Relaxed surfaces of Ni3InSn2 (P6/mmm)

Miller indices refer to the conventional cell with roughly a = 5.3 Å, c = 4.3 Å. A slab's termination, or an adsorbate's site, needn't be the most stable one. Unless it was free, the lattice is the bulk crystal's, which may come from another functional.

A (0001) slab (4 In, 12 Ni and 8 Sn atoms), relaxed in r2SCAN with the first 12 atoms held:
24
Lattice="5.2784 0 0 -2.6392 4.5712 0 0 0 29.1431" pbc="T T F"
In 0 0 11.399
Ni 2.639 0 11.399
Ni -1.32 2.286 11.399
Ni 1.32 2.286 11.399
Sn 2.639 1.524 13.514
Sn 0 3.047 13.514
In 0 0 15.629
Ni 2.639 0 15.629
Ni -1.32 2.286 15.629
Ni 1.32 2.286 15.629
Sn 2.639 1.524 17.744
Sn 0 3.047 17.744
In 0 0 6.919
Ni 2.639 0 7.274
Ni -1.32 2.286 7.274
Ni 1.32 2.286 7.274
Sn 2.639 1.524 9.292
Sn 0 3.047 9.292
Ni 2.639 0 19.845
Ni -1.32 2.286 19.845
Ni 1.32 2.286 19.845
In 0 0 19.963
Sn 2.639 1.524 22.019
Sn 0 3.047 22.019

A (0001) slab (8 In, 24 Ni and 16 Sn atoms), relaxed in r2SCAN:
48
Lattice="5.2784 0 0 0 9.1424 0 0 0 31.2578" pbc="T T F"
Sn 0 5.959 7.204
Sn 2.639 7.754 7.204
In 0 0.049 9.023
In 2.639 4.522 9.023
Ni 2.639 0.049 9.313
Ni 0 4.522 9.313
Ni 1.32 6.857 9.306
Ni 3.959 6.857 9.306
Ni 1.32 2.286 9.387
Ni 3.959 2.286 9.387
Sn 2.639 1.519 11.427
Sn 0 3.053 11.427
Sn 0 6.085 11.376
Sn 2.639 7.628 11.376
Ni 1.32 2.286 13.52
Ni 3.959 2.286 13.52
Ni 0 4.591 13.514
In 2.639 4.574 13.492
Ni 1.32 6.857 13.511
Ni 3.959 6.857 13.511
In 0 9.14 13.492
Ni 2.639 9.122 13.514
Sn 2.639 1.522 15.62
Sn 0 3.049 15.62
Sn 0 6.093 15.637
Sn 2.639 7.621 15.637
Ni 2.639 0.02 17.744
Ni 1.32 2.286 17.746
Ni 3.959 2.286 17.746
Ni 0 4.551 17.744
Ni 1.32 6.857 17.737
Ni 3.959 6.857 17.737
In 0 0.003 17.766
In 2.639 4.569 17.766
Sn 0 6.09 19.831
Sn 2.639 7.624 19.831
Sn 2.639 1.514 19.882
Sn 0 3.057 19.882
Ni 0 4.62 21.945
Ni 1.32 6.857 21.871
Ni 3.959 6.857 21.871
Ni 2.639 9.094 21.945
Ni 1.32 2.286 21.952
Ni 3.959 2.286 21.952
In 2.639 4.621 22.234
In 0 9.093 22.234
Sn 2.639 1.388 24.053
Sn 0 3.183 24.053

A (10-10) slab (6 In, 18 Ni and 12 Sn atoms), relaxed in r2SCAN:
36
Lattice="5.2784 0 0 0 8.4589 0 0 0 28.0536" pbc="T T F"
In 0 0 7.148
Ni 2.639 0 7.398
Sn 2.639 2.224 8.466
Sn 2.639 6.235 8.466
Ni 1.336 0 9.509
Ni 3.943 0 9.509
Ni 1.377 4.229 9.546
Ni 3.901 4.229 9.546
Sn 0 2.142 10.101
Sn 0 6.317 10.101
Ni 0 0 11.703
In 2.639 0 11.74
Ni 0 4.229 11.768
In 2.639 4.229 11.785
Sn 0 2.116 13.221
Sn 0 6.343 13.221
Ni 1.315 0 14.001
Ni 3.964 0 14.001
Ni 1.324 4.229 14.052
Ni 3.954 4.229 14.052
Sn 2.639 2.114 14.833
Sn 2.639 6.345 14.833
In 0 0 16.269
Ni 2.639 0 16.285
In 0 4.229 16.314
Ni 2.639 4.229 16.35
Sn 2.639 2.087 17.952
Sn 2.639 6.372 17.952
Ni 1.262 0 18.507
Ni 4.016 0 18.507
Ni 1.303 4.229 18.544
Ni 3.975 4.229 18.544
Sn 0 2.005 19.587
Sn 0 6.454 19.587
Ni 0 4.229 20.656
In 2.639 4.229 20.906

A (20-21) slab (6 In, 18 Ni and 12 Sn atoms), relaxed in r2SCAN:
36
Lattice="5.2784 0 0 2.6392 9.615 0 0 0 25.0642" pbc="T T F"
Sn 5.278 0.502 7.103
In 5.278 7.542 7.444
Sn 2.639 4.948 7.57
Ni 2.639 7.571 7.598
Ni 1.384 2.634 7.714
Ni 3.894 2.634 7.714
Sn 5.278 4.23 9.08
In 2.639 1.445 9.55
Ni 5.278 1.568 9.548
Ni 3.943 6.401 9.491
Ni 6.613 6.401 9.491
Sn 2.639 8.638 9.862
Sn 5.278 7.859 11.2
In 2.639 5.241 11.45
Ni 5.278 5.283 11.473
Ni 1.317 0.457 11.583
Ni 3.961 0.457 11.583
Sn 5.278 2.702 11.827
Sn 2.639 1.941 13.237
Ni 1.322 4.186 13.481
Ni 3.956 4.186 13.481
In 2.639 9.017 13.614
Ni 5.278 8.975 13.591
Sn 5.278 6.399 13.864
Sn 2.639 5.62 15.202
Ni 2.639 3.075 15.516
In 5.278 3.198 15.515
Ni 3.943 7.857 15.573
Ni 6.613 7.857 15.573
Sn 2.639 0.413 15.985
Ni 1.255 2.009 17.35
Ni 4.023 2.009 17.35
Ni 2.639 6.687 17.466
Sn 2.639 9.31 17.494
In 5.278 6.716 17.621
Sn 2.639 4.141 17.961

A (30-31) slab (16 In, 48 Ni and 32 Sn atoms), relaxed in r2SCAN:
96
Lattice="5.2784 0 0 0 26.9733 0 0 0 25.8083" pbc="T T F"
In 0 26.815 7.035
Ni 2.639 26.771 7.282
Sn 2.639 24.315 7.554
Sn 2.639 6.591 7.773
Sn 0 19.974 7.848
Sn 0 11 7.89
Ni 1.293 8.781 8.092
Ni 3.986 8.781 8.092
Ni 1.361 22.16 8.137
Ni 3.917 22.16 8.137
In 0 4.118 8.529
Ni 2.639 4.198 8.632
In 2.639 17.528 8.625
Ni 0 17.585 8.744
Sn 2.639 1.651 8.956
Sn 0 15.051 9.089
Sn 2.639 10.603 9.248
Sn 0 24.003 9.203
Ni 1.342 26.227 9.289
Ni 3.937 26.227 9.289
Ni 1.254 12.763 9.386
Ni 4.025 12.763 9.386
Ni 2.639 8.002 10.046
In 0 7.889 10.063
In 2.639 21.295 10.121
Ni 0 21.413 10.109
Sn 0 1.005 10.62
Ni 1.332 3.226 10.697
Ni 3.946 3.226 10.697
Sn 2.639 5.514 10.737
Sn 2.639 14.484 10.676
Ni 1.306 16.698 10.834
Ni 3.972 16.698 10.834
Sn 0 18.955 10.831
Ni 0 25.438 11.382
In 2.639 25.409 11.383
In 0 11.944 11.483
Ni 2.639 11.969 11.489
Sn 0 22.931 12.146
Sn 0 4.929 12.184
Ni 1.324 7.199 12.2
Ni 3.954 7.199 12.2
Sn 2.639 9.457 12.151
Sn 2.639 18.411 12.294
Ni 1.315 20.664 12.277
Ni 3.963 20.664 12.277
In 2.639 2.448 12.845
Ni 0 2.445 12.861
Ni 2.639 15.901 12.947
In 0 15.898 12.963
Ni 1.324 24.656 13.531
Ni 3.955 24.656 13.531
Sn 0 26.909 13.515
Ni 1.315 11.147 13.608
Ni 3.963 11.147 13.608
Sn 2.639 13.417 13.624
Sn 0 8.889 13.658
Sn 2.639 22.388 13.662
Ni 0 6.377 14.32
In 2.639 6.402 14.326
In 0 19.91 14.426
Ni 2.639 19.881 14.427
Ni 1.333 1.648 14.974
Ni 3.945 1.648 14.974
Sn 2.639 26.365 14.978
Sn 0 3.862 15.133
Sn 0 12.832 15.071
Ni 1.307 15.12 15.111
Ni 3.971 15.12 15.111
Sn 2.639 17.342 15.188
In 2.639 10.457 15.745
Ni 2.639 23.907 15.699
In 0 24.025 15.687
Ni 0 10.344 15.762
Ni 1.385 5.583 16.423
Ni 3.893 5.583 16.423
Ni 1.298 19.092 16.519
Ni 3.981 19.092 16.519
Sn 0 7.743 16.56
Sn 2.639 21.316 16.605
Sn 2.639 3.295 16.719
Sn 0 16.695 16.852
Ni 2.639 0.761 17.064
In 0 0.818 17.183
Ni 0 14.148 17.176
In 2.639 14.228 17.279
Ni 1.347 9.565 17.716
Ni 3.932 9.565 17.716
Ni 1.278 23.159 17.672
Ni 4 23.159 17.672
Sn 2.639 7.347 17.919
Sn 0 11.756 18.035
Sn 2.639 25.345 17.961
Sn 0 21.004 18.254
Ni 0 18.549 18.526
In 2.639 18.505 18.774
